Crystal record: Na3TeO3F3 (R3)

This crystal was modelled from Cs3TeO3F3 (R3; itself a constructed crystal) by replacing Cs by Na.

The geometry is from r2SCAN (our DFT code, 500 eV cutoff) under symmetry constraints. Single-point runs followed with the hybrid HSE06 (our DFT code) and the hybrid HSE12s+SOC (our DFT code). Values from PBEsol (our DFT code) follow a separate relaxation.

Computing times, on virtual CPUs of a shared AMD EPYC server
Method | k-points | One run
r2SCAN (our DFT code) | 5×5×5 | 42 s on 1 CPU
PBEsol (our DFT code) | 5×5×5 | 25 s on 1 CPU
r2SCAN+D4 (our DFT code) | 5×5×5 | 19 s on 1 CPU
MS0 (VASP) | 5×5×5 | not given
HSE06 (our DFT code) | 3×3×3 | 35 s on 1 CPU
HSE12s+SOC (our DFT code) | 3×3×3 | 1.9 min on 2 CPUs
HSE06+BSE (VASP) | 4×4×4 | not given
One run is the wall time to compute the 10-atom cell from scratch, at fixed geometry with those k-points, plus any analysis of its bands, orbitals and charges, which differs between methods. The time of a method with +BSE in its name includes its semilocal bands and screening, but not the run whose gap it borrows.

HSE12s is a refit of the screened hybrid HSE06, with more exact exchange of half the range.

The crystal is trigonal (R3). Its primitive cell in POSCAR format:
Na3TeO3F3
1.0
2.8298 1.6338 4.7965
-2.8298 1.6338 4.7965
0 -3.2675 4.7965
O F Te Na
3 3 1 3
Direct
0.4924 0.852 0.0754
0.0754 0.4924 0.852
0.852 0.0754 0.4924
0.4163 0.9259 0.6237
0.6237 0.4163 0.9259
0.9259 0.6237 0.4163
0.7543 0.7543 0.7543
0.0334 0.0334 0.0334
0.2414 0.2414 0.2414
0.5198 0.5198 0.5198

Na has 3 F at 2.34 to 2.43 and 3 O at 2.30 to 2.39 Å; Te has 3 F at 2.03 and 3 O at 1.83 Å.

Property | Method and value
Band gap (eV) | r2SCAN gives 3.36, HSE06 gives 4.55, PBEsol gives 2.56, HSE12s+SOC gives 4.95
Formation energy (eV/atom) | r2SCAN gives −2.105, PBEsol gives −1.952
Volume per atom (Å³) | r2SCAN gives 13.31, PBEsol gives 13.58
Mean static permittivity | r2SCAN gives 5.7, PBEsol gives 6.3
Bulk modulus (GPa) | PBEsol gives 44
Harmonic-mean electron mass (m_e) | r2SCAN gives 0.692, PBEsol gives 0.673

In r2SCAN the gap is indirect; the valence edge is mainly O p. Excitons were added by the Bethe-Salpeter equation (HSE06+BSE, in VASP), on r2SCAN bands moved rigidly to the gap of HSE06. In tests, such excitons' binding energies lay 10 to 90% above those of published calculations. The ions are held still. In a polar crystal their screening weakens the real binding, at times severalfold if it is well under 1 eV. HSE06's gap is often 1 to 3 eV too narrow in a wide-gap crystal, and about 1 eV in a thin film, which puts the excitons too low by as much, and an index up to 15% too high. In HSE06+BSE, the lowest direct exciton's binding energy is 2.74 eV and the lowest bright exciton's energy is 2.75 eV. The binding energy counts from the smallest direct gap, and that exciton is dark or weak.

At 0 K, r2SCAN finds no imaginary vibration at the zone centre.